Relaxed structures from a DFT study of interstitial H at the Σ5 (310)[001] symmetric tilt grain boundary in L12 Al3Sc

They can include metastable forms and reference structures, such as a clean host or a free molecule. Learned potentials proposed many of the starting structures, and made any amorphous part.

A periodic cell (Al132HSc44), relaxed in r2SCAN with the first 24 atoms held:
177
Lattice="8.1732 0 0 4.0866 12.923 0 0 0 29.1493" pbc="T T T"
Al 3.065 8.679 0.652
Al 7.152 8.679 0.652
Al 3.065 2.18 0.864
Al 7.152 2.18 0.864
Al 1.022 0.281 1.239
Al 5.108 0.281 1.239
Al 5.108 6.674 1.205
Al 9.195 6.674 1.205
Al 3.065 4.714 1.862
Al 7.152 4.714 1.862
Sc 7.152 11.267 1.947
Sc 11.238 11.267 1.947
Al 3.065 8.885 27.265
Al 7.152 8.885 27.265
Al 3.065 2.257 27.366
Al 7.152 2.257 27.366
Sc 5.108 10.694 28.375
Sc 9.195 10.694 28.375
Al 7.152 12.734 28.604
Al 11.238 12.734 28.604
Sc 5.108 3.984 28.725
Sc 9.195 3.984 28.725
Al 3.065 6.12 28.768
Al 7.152 6.12 28.768
Al 5.108 9.315 2.432
Al 9.194 9.314 2.431
Al 1.022 2.922 2.502
Al 5.109 2.922 2.502
Sc 3.065 7.363 3.216
Sc 7.152 7.363 3.216
Al 3.065 0.924 3.254
Al 7.152 0.925 3.253
Al 5.107 11.914 3.849
Al 9.194 11.913 3.85
Al 5.108 5.436 3.85
Al 9.194 5.435 3.85
Sc 3.066 3.526 4.534
Sc 7.152 3.526 4.535
Al 7.15 9.955 4.489
Al 11.237 9.956 4.49
Al 1.022 1.572 5.148
Al 5.108 1.572 5.147
Al 5.108 8.022 5.146
Al 9.195 8.023 5.147
Al 3.064 6.092 5.812
Al 7.15 6.092 5.811
Sc 7.151 12.552 5.787
Sc 11.236 12.552 5.787
Al 5.107 10.605 6.435
Al 9.195 10.606 6.44
Al 5.107 4.164 6.465
Al 9.195 4.162 6.465
Al 3.065 2.215 7.104
Al 7.151 2.217 7.099
Sc 3.062 8.665 7.106
Sc 7.151 8.666 7.105
Al 1.022 0.278 7.726
Al 5.105 0.278 7.727
Al 5.107 6.734 7.743
Al 9.194 6.733 7.742
Sc 3.063 4.798 8.419
Sc 7.15 4.799 8.417
Al 7.147 11.254 8.368
Al 11.238 11.257 8.372
Al 5.102 9.307 9.04
Al 9.192 9.301 9.05
Al 1.021 2.862 9.057
Al 5.105 2.86 9.059
Sc 7.15 0.92 9.648
Sc 3.061 0.903 9.665
Al 3.062 7.377 9.744
Al 7.152 7.371 9.74
Al 5.098 11.917 10.309
Al 9.2 11.912 10.301
Al 5.107 5.473 10.356
Al 9.194 5.478 10.357
Sc 7.136 9.972 10.916
Sc 11.244 9.978 10.944
Al 3.061 3.456 11.009
Al 7.151 3.459 11.006
Al 1.02 1.549 11.64
Al 5.105 1.547 11.641
Al 5.141 8.037 11.738
Al 9.185 8.07 11.772
Al 7.163 12.528 12.306
Al 11.22 12.612 12.254
Sc 3.065 6.036 12.356
Sc 7.156 6.02 12.358
Al 5.103 4.05 12.693
Al 9.196 4.053 12.692
H 3.38 10.293 12.845
Al 5.16 10.675 12.814
Al 9.158 10.686 12.8
Sc 3.058 2.234 13.801
Sc 7.15 2.258 13.805
Al 1.003 0.186 14.018
Al 5.12 0.195 14.023
Al 5.108 6.787 14.188
Al 9.192 6.779 14.196
Sc 3.054 8.89 14.188
Sc 7.145 8.918 14.158
Al 5.112 4.23 15.234
Al 9.193 4.226 15.235
Al 9.195 10.734 15.438
Al 5.108 10.733 15.455
Al 3.067 6.224 15.783
Al 7.147 6.233 15.785
Al 7.152 12.636 15.807
Al 11.239 12.63 15.822
Al 5.11 8.191 16.443
Al 9.188 8.194 16.443
Sc 1.02 1.641 16.522
Sc 5.109 1.643 16.521
Al 3.064 3.595 17.009
Al 7.152 3.595 17.011
Al 7.152 9.99 17.082
Al 11.234 9.991 17.088
Sc 5.108 5.549 17.799
Sc 9.194 5.55 17.797
Al 5.108 11.99 17.835
Al 9.192 11.987 17.831
Al 3.065 1.002 18.426
Al 7.151 1.002 18.428
Al 3.065 7.478 18.431
Al 7.151 7.478 18.433
Al 1.023 2.959 19.067
Al 5.108 2.959 19.068
Sc 5.107 9.392 19.118
Sc 9.193 9.391 19.119
Al 3.064 4.895 19.727
Al 7.151 4.895 19.727
Al 7.15 11.345 19.73
Al 11.236 11.344 19.731
Sc 1.022 0.366 20.365
Sc 5.108 0.366 20.365
Al 5.108 6.828 20.395
Al 9.195 6.828 20.394
Al 3.064 2.313 21.012
Al 7.151 2.313 21.013
Al 3.065 8.76 21.05
Al 7.151 8.761 21.049
Sc 5.108 4.256 21.685
Sc 9.195 4.256 21.685
Al 5.108 10.708 21.687
Al 9.195 10.708 21.687
Al 3.065 6.192 22.322
Al 7.151 6.192 22.322
Al 7.152 12.645 22.31
Al 11.238 12.645 22.31
Al 1.022 1.67 22.946
Al 5.108 1.669 22.946
Sc 5.109 8.129 23
Sc 9.195 8.129 23
Al 3.065 3.622 23.62
Al 7.152 3.621 23.62
Al 7.152 10.069 23.645
Al 11.239 10.069 23.645
Al 5.108 5.557 24.32
Al 9.195 5.557 24.32
Sc 5.109 12.024 24.251
Sc 9.195 12.024 24.251
Al 3.066 1.018 24.879
Al 7.152 1.018 24.879
Al 3.067 7.452 24.941
Al 7.153 7.452 24.941
Sc 1.022 2.96 25.486
Sc 5.108 2.96 25.486
Al 5.108 9.48 25.591
Al 9.195 9.48 25.591
Al 7.151 11.399 26.228
Al 11.238 11.399 26.227
Al 3.066 4.857 26.341
Al 7.152 4.857 26.342
Al 1.022 0.443 26.897
Al 5.108 0.443 26.897
Sc 5.108 6.897 26.943
Sc 9.195 6.897 26.943

A periodic cell (Al132HSc44), relaxed in r2SCAN with the first 24 atoms held:
177
Lattice="8.1732 0 0 4.0866 12.923 0 0 0 29.1493" pbc="T T T"
Al 3.065 8.679 0.652
Al 7.152 8.679 0.652
Al 3.065 2.18 0.864
Al 7.152 2.18 0.864
Al 1.022 0.281 1.239
Al 5.108 0.281 1.239
Al 5.108 6.674 1.205
Al 9.195 6.674 1.205
Al 3.065 4.714 1.862
Al 7.152 4.714 1.862
Sc 7.152 11.267 1.947
Sc 11.238 11.267 1.947
Al 3.065 8.885 27.265
Al 7.152 8.885 27.265
Al 3.065 2.257 27.366
Al 7.152 2.257 27.366
Sc 5.108 10.694 28.375
Sc 9.195 10.694 28.375
Al 7.152 12.734 28.604
Al 11.238 12.734 28.604
Sc 5.108 3.984 28.725
Sc 9.195 3.984 28.725
Al 3.065 6.12 28.768
Al 7.152 6.12 28.768
Al 5.108 9.313 2.43
Al 9.194 9.313 2.429
Al 1.022 2.92 2.503
Al 5.109 2.92 2.503
Sc 3.066 7.36 3.213
Sc 7.153 7.36 3.215
Al 3.066 0.921 3.256
Al 7.152 0.922 3.256
Al 5.109 5.431 3.848
Al 9.195 5.431 3.849
Al 5.108 11.912 3.85
Al 9.195 11.912 3.851
Sc 3.067 3.519 4.535
Sc 7.153 3.519 4.536
Al 7.151 9.953 4.486
Al 11.238 9.954 4.485
Al 5.11 8.019 5.14
Al 9.195 8.019 5.139
Al 1.022 1.566 5.152
Al 5.11 1.566 5.152
Al 3.065 6.083 5.803
Al 7.153 6.084 5.807
Sc 7.15 12.547 5.791
Sc 11.238 12.546 5.79
Al 5.109 10.603 6.436
Al 9.195 10.604 6.435
Al 5.11 4.152 6.464
Al 9.195 4.152 6.463
Al 3.064 2.204 7.108
Al 7.152 2.204 7.11
Sc 3.065 8.665 7.089
Sc 7.151 8.664 7.097
Al 1.019 0.27 7.738
Al 5.109 0.271 7.737
Al 5.107 6.726 7.734
Al 9.197 6.725 7.73
Sc 3.063 4.779 8.405
Sc 7.151 4.786 8.412
Al 11.234 11.242 8.382
Al 7.152 11.252 8.366
Al 5.105 9.301 9.037
Al 9.197 9.293 9.037
Al 1.018 2.849 9.065
Al 5.108 2.85 9.065
Sc 3.062 0.899 9.677
Sc 7.15 0.901 9.681
Al 3.075 7.351 9.669
Al 7.138 7.362 9.715
Al 5.106 5.468 10.348
Al 9.194 5.476 10.345
Al 5.096 11.899 10.314
Al 9.202 11.903 10.307
Sc 11.227 9.9 10.95
Sc 7.158 9.975 10.901
Al 3.062 3.464 11.012
Al 7.149 3.452 11.017
Al 1.019 1.538 11.653
Al 5.106 1.54 11.654
Al 5.182 8.065 11.74
Al 9.093 8.063 11.738
Sc 3.052 6.119 12.318
H 2.708 8.249 12.312
Al 7.145 12.499 12.319
Al 11.235 12.473 12.329
Sc 7.16 6.028 12.352
Al 5.091 4.072 12.696
Al 9.209 4.067 12.694
Al 5.115 10.666 12.801
Al 9.165 10.7 12.808
Sc 3.061 2.241 13.794
Sc 7.15 2.246 13.795
Al 1.019 0.195 14.029
Al 5.103 0.203 14.031
Al 5.11 6.795 14.188
Al 9.177 6.767 14.227
Sc 7.161 8.935 14.165
Sc 3.056 8.952 14.189
Al 5.114 4.235 15.239
Al 9.185 4.222 15.242
Al 5.111 10.748 15.449
Al 9.19 10.752 15.453
Al 3.069 6.256 15.787
Al 7.139 6.253 15.799
Al 7.151 12.647 15.821
Al 11.237 12.642 15.812
Al 5.107 8.209 16.442
Al 9.194 8.213 16.449
Sc 1.019 1.652 16.529
Sc 5.108 1.653 16.528
Al 3.064 3.607 17.01
Al 7.15 3.606 17.014
Al 7.15 10.003 17.089
Al 11.237 10.007 17.094
Sc 5.106 5.562 17.798
Sc 9.195 5.564 17.793
Al 5.107 12 17.84
Al 9.192 12.001 17.841
Al 3.064 1.014 18.433
Al 7.151 1.011 18.431
Al 3.065 7.491 18.435
Al 7.151 7.49 18.438
Al 1.023 2.97 19.071
Al 5.107 2.97 19.071
Sc 5.106 9.403 19.121
Sc 9.193 9.403 19.122
Al 3.063 4.907 19.728
Al 7.151 4.906 19.727
Al 7.15 11.355 19.736
Al 11.237 11.355 19.735
Sc 1.021 0.375 20.369
Sc 5.109 0.376 20.369
Al 5.108 6.837 20.395
Al 9.195 6.837 20.395
Al 3.064 2.322 21.015
Al 7.151 2.323 21.015
Al 3.065 8.769 21.052
Al 7.151 8.769 21.052
Sc 5.108 4.264 21.686
Sc 9.195 4.264 21.687
Al 5.108 10.716 21.69
Al 9.195 10.716 21.69
Al 3.065 6.199 22.323
Al 7.152 6.2 22.322
Al 7.152 12.652 22.312
Al 11.239 12.652 22.313
Al 1.022 1.676 22.948
Al 5.108 1.676 22.948
Sc 5.109 8.135 23.001
Sc 9.195 8.135 23.001
Al 3.065 3.627 23.621
Al 7.152 3.627 23.621
Al 7.152 10.075 23.647
Al 11.239 10.074 23.647
Al 5.108 5.562 24.32
Al 9.195 5.562 24.32
Sc 5.109 12.028 24.253
Sc 9.195 12.028 24.253
Al 3.066 1.022 24.88
Al 7.152 1.022 24.88
Al 3.067 7.455 24.942
Al 7.153 7.455 24.941
Sc 1.022 2.964 25.487
Sc 5.109 2.964 25.488
Al 5.108 9.483 25.592
Al 9.195 9.483 25.592
Al 7.151 11.401 26.228
Al 11.238 11.401 26.228
Al 3.065 4.859 26.342
Al 7.152 4.859 26.342
Al 1.022 0.445 26.898
Al 5.108 0.445 26.898
Sc 5.108 6.898 26.943
Sc 9.195 6.898 26.943

A periodic cell (Al132HSc44), relaxed in r2SCAN with the first 24 atoms held:
177
Lattice="8.1732 0 0 4.0866 12.923 0 0 0 29.1493" pbc="T T T"
Al 3.065 8.679 0.652
Al 7.152 8.679 0.652
Al 3.065 2.18 0.864
Al 7.152 2.18 0.864
Al 1.022 0.281 1.239
Al 5.108 0.281 1.239
Al 5.108 6.674 1.205
Al 9.195 6.674 1.205
Al 3.065 4.714 1.862
Al 7.152 4.714 1.862
Sc 7.152 11.267 1.947
Sc 11.238 11.267 1.947
Al 3.065 8.885 27.265
Al 7.152 8.885 27.265
Al 3.065 2.257 27.366
Al 7.152 2.257 27.366
Sc 5.108 10.694 28.375
Sc 9.195 10.694 28.375
Al 7.152 12.734 28.604
Al 11.238 12.734 28.604
Sc 5.108 3.984 28.725
Sc 9.195 3.984 28.725
Al 3.065 6.12 28.768
Al 7.152 6.12 28.768
Al 5.107 9.312 2.431
Al 9.194 9.313 2.432
Al 1.021 2.92 2.503
Al 5.107 2.92 2.503
Sc 3.063 7.359 3.216
Sc 7.149 7.359 3.216
Al 3.063 0.922 3.254
Al 7.149 0.921 3.254
Al 5.105 5.431 3.85
Al 9.191 5.431 3.85
Al 5.105 11.909 3.85
Al 9.192 11.909 3.85
Sc 3.062 3.52 4.536
Sc 7.148 3.52 4.535
Al 7.147 9.95 4.488
Al 11.234 9.95 4.488
Al 5.104 8.017 5.146
Al 9.19 8.017 5.146
Al 1.017 1.566 5.151
Al 5.104 1.567 5.151
Al 3.059 6.084 5.812
Al 7.145 6.084 5.812
Sc 7.146 12.546 5.787
Sc 11.232 12.546 5.787
Al 5.102 10.599 6.434
Al 9.188 10.599 6.434
Al 5.102 4.154 6.467
Al 9.188 4.153 6.467
Al 3.057 2.205 7.106
Al 7.145 2.205 7.105
Sc 3.057 8.658 7.106
Sc 7.143 8.658 7.106
Al 1.014 0.269 7.73
Al 5.099 0.269 7.731
Al 5.099 6.723 7.743
Al 9.185 6.723 7.742
Sc 3.054 4.788 8.415
Sc 7.141 4.787 8.417
Al 7.142 11.245 8.367
Al 11.228 11.245 8.367
Al 5.098 9.293 9.042
Al 9.184 9.293 9.042
Al 1.01 2.847 9.061
Al 5.097 2.846 9.061
Sc 3.054 0.892 9.673
Sc 7.141 0.891 9.669
Al 3.053 7.359 9.742
Al 7.139 7.359 9.742
Al 5.097 11.896 10.299
Al 9.185 11.896 10.299
Al 5.095 5.466 10.36
Al 9.179 5.466 10.357
Sc 7.14 9.957 10.911
Sc 11.227 9.957 10.909
Al 3.053 3.442 10.999
Al 7.134 3.44 11.003
Al 1.006 1.512 11.642
Al 5.101 1.516 11.642
Al 5.095 8.058 11.763
Al 9.182 8.063 11.758
Al 7.141 12.472 12.319
Al 11.225 12.476 12.317
Sc 3.047 6.018 12.365
Sc 7.138 6.016 12.372
Al 5.088 4.034 12.683
Al 9.175 4.03 12.668
Al 5.094 10.662 12.788
Al 9.186 10.663 12.791
Sc 3.042 2.217 13.76
Sc 7.135 2.231 13.776
Al 1.011 0.184 14.029
Al 5.1 0.192 14.034
Al 5.091 6.797 14.196
Al 9.181 6.83 14.18
Sc 3.056 8.935 14.153
Sc 7.133 8.943 14.153
Al 5.147 4.245 15.222
Al 9.123 4.284 15.197
Al 5.1 10.737 15.437
Al 9.194 10.739 15.44
H 2.282 2.924 15.539
Al 3.043 6.225 15.773
Al 7.141 6.285 15.785
Al 7.157 12.627 15.814
Al 11.247 12.662 15.818
Al 5.103 8.203 16.438
Al 9.201 8.206 16.438
Sc 1.057 1.687 16.51
Sc 5.125 1.661 16.533
Al 7.165 3.612 17.011
Al 3.091 3.634 17.138
Al 7.148 10.001 17.076
Al 11.238 10.009 17.076
Sc 5.116 5.557 17.799
Sc 9.196 5.562 17.796
Al 5.118 12.005 17.823
Al 9.205 12.005 17.828
Al 3.079 1.015 18.424
Al 7.168 1.023 18.424
Al 3.069 7.492 18.422
Al 7.153 7.492 18.433
Al 1.026 2.975 19.077
Al 5.132 2.973 19.087
Sc 5.11 9.404 19.111
Sc 9.199 9.407 19.109
Al 3.074 4.921 19.747
Al 7.158 4.911 19.733
Al 7.157 11.355 19.724
Al 11.245 11.359 19.725
Sc 1.032 0.379 20.36
Sc 5.119 0.377 20.363
Al 5.113 6.841 20.393
Al 9.201 6.842 20.394
Al 3.075 2.329 21.011
Al 7.16 2.324 21.021
Al 3.07 8.772 21.046
Al 7.156 8.774 21.046
Sc 5.119 4.27 21.696
Sc 9.199 4.269 21.691
Al 5.114 10.718 21.683
Al 9.202 10.717 21.684
Al 3.07 6.204 22.328
Al 7.157 6.205 22.323
Al 7.158 12.653 22.306
Al 11.246 12.654 22.308
Al 1.029 1.677 22.947
Al 5.114 1.677 22.947
Sc 5.113 8.137 22.999
Sc 9.2 8.138 22.999
Al 3.07 3.628 23.622
Al 7.157 3.629 23.625
Al 7.157 10.077 23.643
Al 11.244 10.077 23.64
Sc 5.114 12.029 24.249
Sc 9.2 12.029 24.249
Al 5.113 5.565 24.323
Al 9.198 5.565 24.322
Al 3.07 1.023 24.879
Al 7.156 1.023 24.878
Al 3.069 7.459 24.942
Al 7.156 7.458 24.941
Sc 1.025 2.964 25.488
Sc 5.111 2.965 25.489
Al 5.11 9.485 25.591
Al 9.197 9.485 25.591
Al 7.153 11.402 26.226
Al 11.24 11.402 26.226
Al 3.067 4.861 26.342
Al 7.155 4.86 26.343
Al 1.022 0.445 26.896
Al 5.109 0.445 26.897
Sc 5.109 6.9 26.944
Sc 9.196 6.9 26.943

A periodic cell (Al132HSc44), relaxed in r2SCAN with the first 24 atoms held:
177
Lattice="8.1732 0 0 4.0866 12.923 0 0 0 29.1493" pbc="T T T"
Al 3.065 8.679 0.652
Al 7.152 8.679 0.652
Al 3.065 2.18 0.864
Al 7.152 2.18 0.864
Al 1.022 0.281 1.239
Al 5.108 0.281 1.239
Al 5.108 6.674 1.205
Al 9.195 6.674 1.205
Al 3.065 4.714 1.862
Al 7.152 4.714 1.862
Sc 7.152 11.267 1.947
Sc 11.238 11.267 1.947
Al 3.065 8.885 27.265
Al 7.152 8.885 27.265
Al 3.065 2.257 27.366
Al 7.152 2.257 27.366
Sc 5.108 10.694 28.375
Sc 9.195 10.694 28.375
Al 7.152 12.734 28.604
Al 11.238 12.734 28.604
Sc 5.108 3.984 28.725
Sc 9.195 3.984 28.725
Al 3.065 6.12 28.768
Al 7.152 6.12 28.768
Al 5.107 9.313 2.432
Al 9.194 9.313 2.432
Al 1.021 2.921 2.502
Al 5.108 2.92 2.503
Sc 3.064 7.36 3.217
Sc 7.151 7.359 3.216
Al 3.065 0.922 3.254
Al 7.149 0.922 3.253
Al 5.106 11.911 3.849
Al 5.107 5.432 3.851
Al 9.193 5.432 3.85
Al 9.193 11.911 3.85
Sc 3.064 3.522 4.535
Sc 7.15 3.521 4.535
Al 7.148 9.951 4.488
Al 11.236 9.951 4.49
Al 1.02 1.568 5.149
Al 5.106 1.567 5.149
Al 5.105 8.018 5.147
Al 9.193 8.018 5.147
Al 3.061 6.086 5.814
Al 7.148 6.085 5.811
Sc 7.146 12.546 5.788
Sc 11.236 12.548 5.786
Al 5.105 10.6 6.438
Al 9.191 10.601 6.433
Al 5.105 4.153 6.466
Al 9.192 4.156 6.466
Al 3.059 2.207 7.105
Al 7.149 2.207 7.105
Sc 3.061 8.66 7.111
Sc 7.147 8.659 7.104
Al 1.017 0.272 7.73
Al 5.103 0.271 7.727
Al 5.104 6.724 7.742
Al 9.189 6.725 7.747
Sc 3.059 4.788 8.418
Sc 7.144 4.785 8.413
Al 7.15 11.248 8.366
Al 11.223 11.252 8.366
Al 5.107 9.291 9.041
Al 9.188 9.301 9.04
Al 1.016 2.848 9.061
Al 5.102 2.849 9.06
Sc 3.062 0.896 9.668
Sc 7.144 0.899 9.664
Al 3.06 7.36 9.745
Al 7.135 7.356 9.731
Al 5.103 11.908 10.298
Al 9.193 11.9 10.306
Al 5.101 5.464 10.358
Al 9.185 5.457 10.353
Sc 7.145 9.963 10.912
Sc 11.232 9.963 10.92
Al 3.06 3.443 11.009
Al 7.145 3.443 11.007
Al 1.014 1.526 11.646
Al 5.107 1.528 11.648
Al 9.145 8.042 11.71
Al 5.11 8.064 11.774
Al 7.12 12.516 12.312
Al 11.236 12.513 12.31
Sc 3.058 6.011 12.36
Sc 7.151 6.019 12.359
H 10.377 9.36 12.519
Al 5.104 4.043 12.689
Al 9.188 4.038 12.687
Al 5.107 10.68 12.798
Al 9.126 10.691 12.801
Sc 3.061 2.244 13.798
Sc 7.145 2.242 13.799
Al 1.015 0.202 14.033
Al 5.105 0.198 14.029
Al 5.108 6.792 14.191
Al 9.203 6.812 14.188
Sc 3.098 8.933 14.194
Sc 7.145 8.938 14.156
Al 5.111 4.242 15.229
Al 9.202 4.248 15.224
Al 5.11 10.75 15.444
Al 9.201 10.736 15.44
Al 3.068 6.244 15.785
Al 7.162 6.248 15.775
Al 7.158 12.641 15.814
Al 11.239 12.646 15.819
Al 5.124 8.206 16.441
Al 9.2 8.204 16.444
Sc 1.027 1.659 16.523
Sc 5.112 1.659 16.523
Al 3.069 3.61 17.009
Al 7.157 3.61 17.005
Al 7.159 10.005 17.081
Al 11.243 10.007 17.09
Sc 5.115 5.562 17.795
Sc 9.199 5.562 17.797
Al 5.113 12.002 17.834
Al 9.197 12.001 17.832
Al 3.07 1.016 18.429
Al 7.156 1.015 18.428
Al 3.071 7.49 18.43
Al 7.158 7.49 18.431
Al 1.026 2.971 19.067
Al 5.114 2.972 19.067
Sc 5.113 9.403 19.116
Sc 9.199 9.403 19.118
Al 3.069 4.906 19.727
Al 7.155 4.906 19.725
Al 7.155 11.356 19.731
Al 11.241 11.356 19.73
Sc 1.026 0.376 20.365
Sc 5.112 0.376 20.366
Al 5.112 6.838 20.392
Al 9.2 6.838 20.393
Al 3.068 2.323 21.012
Al 7.154 2.323 21.012
Al 3.069 8.77 21.049
Al 7.155 8.77 21.048
Sc 5.112 4.265 21.684
Sc 9.198 4.265 21.685
Al 5.112 10.716 21.687
Al 9.198 10.717 21.687
Al 3.068 6.2 22.321
Al 7.155 6.2 22.32
Al 7.155 12.652 22.31
Al 11.242 12.652 22.31
Al 1.024 1.677 22.946
Al 5.11 1.677 22.946
Sc 5.112 8.136 22.998
Sc 9.198 8.136 22.999
Al 3.067 3.628 23.62
Al 7.154 3.628 23.62
Al 7.155 10.075 23.644
Al 11.241 10.075 23.644
Al 5.111 5.563 24.319
Al 9.197 5.563 24.319
Sc 5.111 12.029 24.251
Sc 9.197 12.029 24.251
Al 3.067 1.023 24.879
Al 7.154 1.023 24.879
Al 3.068 7.456 24.94
Al 7.155 7.456 24.94
Sc 1.023 2.964 25.486
Sc 5.109 2.964 25.487
Al 5.109 9.483 25.591
Al 9.196 9.484 25.591
Al 7.152 11.401 26.227
Al 11.238 11.401 26.227
Al 3.067 4.86 26.341
Al 7.153 4.86 26.341
Al 1.022 0.445 26.897
Al 5.109 0.445 26.897
Sc 5.109 6.899 26.943
Sc 9.195 6.899 26.943

A periodic cell (Al132HSc44), relaxed in r2SCAN with the first 24 atoms held:
177
Lattice="8.1732 0 0 4.0866 12.923 0 0 0 29.1493" pbc="T T T"
Al 3.065 8.679 0.652
Al 7.152 8.679 0.652
Al 3.065 2.18 0.864
Al 7.152 2.18 0.864
Al 1.022 0.281 1.239
Al 5.108 0.281 1.239
Al 5.108 6.674 1.205
Al 9.195 6.674 1.205
Al 3.065 4.714 1.862
Al 7.152 4.714 1.862
Sc 7.152 11.267 1.947
Sc 11.238 11.267 1.947
Al 3.065 8.885 27.265
Al 7.152 8.885 27.265
Al 3.065 2.257 27.366
Al 7.152 2.257 27.366
Sc 5.108 10.694 28.375
Sc 9.195 10.694 28.375
Al 7.152 12.734 28.604
Al 11.238 12.734 28.604
Sc 5.108 3.984 28.725
Sc 9.195 3.984 28.725
Al 3.065 6.12 28.768
Al 7.152 6.12 28.768
Al 5.108 9.314 2.431
Al 9.194 9.314 2.431
Al 1.022 2.922 2.503
Al 5.108 2.922 2.502
Sc 3.065 7.361 3.216
Sc 7.152 7.361 3.215
Al 3.065 0.923 3.254
Al 7.152 0.923 3.254
Al 5.108 5.434 3.849
Al 9.194 5.434 3.85
Al 5.107 11.912 3.849
Al 9.194 11.912 3.85
Sc 3.065 3.523 4.534
Sc 7.151 3.523 4.534
Al 7.15 9.954 4.488
Al 11.237 9.954 4.488
Al 1.021 1.571 5.15
Al 5.108 1.57 5.149
Al 5.107 8.02 5.145
Al 9.194 8.021 5.145
Al 3.064 6.089 5.81
Al 7.149 6.089 5.81
Sc 7.15 12.55 5.787
Sc 11.236 12.55 5.787
Al 5.107 10.604 6.434
Al 9.194 10.604 6.434
Al 5.107 4.159 6.465
Al 9.194 4.159 6.465
Al 3.063 2.212 7.105
Al 7.15 2.212 7.105
Sc 3.063 8.663 7.105
Sc 7.149 8.663 7.105
Al 1.019 0.276 7.729
Al 5.106 0.276 7.73
Al 5.106 6.73 7.74
Al 9.193 6.73 7.738
Sc 3.063 4.795 8.414
Sc 7.148 4.795 8.414
Al 7.149 11.252 8.366
Al 11.236 11.252 8.367
Al 5.106 9.303 9.04
Al 9.192 9.299 9.042
Al 1.018 2.859 9.06
Al 5.105 2.855 9.062
Sc 3.062 0.899 9.667
Sc 7.148 0.9 9.666
Al 3.064 7.367 9.741
Al 7.147 7.368 9.741
Al 5.105 11.905 10.298
Al 9.192 11.907 10.298
Al 5.104 5.468 10.358
Al 9.191 5.473 10.354
Sc 7.151 9.968 10.91
Sc 11.233 9.968 10.91
Al 3.066 3.449 11.002
Al 7.144 3.45 11.002
Al 1.019 1.532 11.626
Al 5.106 1.527 11.65
Al 5.106 8.066 11.763
Al 9.192 8.074 11.762
Al 7.149 12.495 12.316
Al 11.235 12.495 12.316
Sc 3.065 6.032 12.363
Sc 7.146 6.032 12.363
Al 5.105 4.038 12.688
Al 9.191 4.064 12.667
Al 5.105 10.633 12.782
Al 9.192 10.679 12.793
Sc 3.022 2.234 13.798
Sc 7.189 2.235 13.798
Al 1.019 0.116 14.028
Al 5.105 0.202 14.03
Al 5.107 6.802 14.194
Al 9.194 6.825 14.183
Sc 3.063 8.951 14.16
Sc 7.149 8.95 14.16
H 1.016 1.88 14.543
Al 5.108 4.237 15.223
Al 9.194 4.273 15.217
Al 9.192 10.741 15.443
Al 5.107 10.722 15.453
Al 3.062 6.252 15.779
Al 7.154 6.251 15.779
Al 7.159 12.615 15.835
Al 11.229 12.613 15.835
Al 5.108 8.196 16.447
Al 9.197 8.204 16.442
Sc 1.022 1.64 16.521
Sc 5.108 1.65 16.521
Al 3.063 3.602 16.999
Al 7.153 3.602 17
Al 7.148 9.992 17.088
Al 11.239 9.993 17.087
Sc 5.108 5.552 17.789
Sc 9.195 5.554 17.794
Al 5.109 11.986 17.845
Al 9.195 11.994 17.838
Al 3.066 1.006 18.429
Al 7.151 1.006 18.429
Al 3.065 7.48 18.432
Al 7.152 7.48 18.432
Al 1.022 2.965 19.071
Al 5.11 2.963 19.065
Sc 5.107 9.39 19.122
Sc 9.194 9.396 19.116
Al 3.064 4.898 19.724
Al 7.152 4.899 19.724
Al 7.151 11.347 19.735
Al 11.238 11.347 19.735
Sc 1.023 0.369 20.368
Sc 5.109 0.369 20.367
Al 5.109 6.829 20.393
Al 9.195 6.831 20.393
Al 3.065 2.317 21.013
Al 7.152 2.317 21.012
Al 3.065 8.762 21.05
Al 7.152 8.762 21.05
Sc 5.109 4.259 21.683
Sc 9.195 4.26 21.686
Al 5.108 10.709 21.69
Al 9.195 10.71 21.688
Al 3.065 6.194 22.322
Al 7.151 6.194 22.321
Al 7.152 12.646 22.311
Al 11.239 12.646 22.311
Al 1.022 1.672 22.946
Al 5.108 1.672 22.946
Sc 5.109 8.13 23
Sc 9.195 8.13 22.999
Al 3.066 3.623 23.62
Al 7.152 3.623 23.62
Al 7.153 10.071 23.645
Al 11.24 10.071 23.645
Al 5.108 5.559 24.32
Al 9.195 5.559 24.319
Sc 5.109 12.026 24.252
Sc 9.196 12.025 24.252
Al 3.066 1.02 24.879
Al 7.153 1.02 24.879
Al 3.067 7.453 24.941
Al 7.153 7.453 24.941
Sc 1.022 2.962 25.486
Sc 5.108 2.961 25.487
Al 5.108 9.481 25.591
Al 9.195 9.481 25.591
Al 7.151 11.4 26.227
Al 11.238 11.399 26.227
Al 3.066 4.858 26.341
Al 7.152 4.858 26.342
Al 1.022 0.443 26.897
Al 5.108 0.444 26.897
Sc 5.108 6.897 26.943
Sc 9.195 6.896 26.942
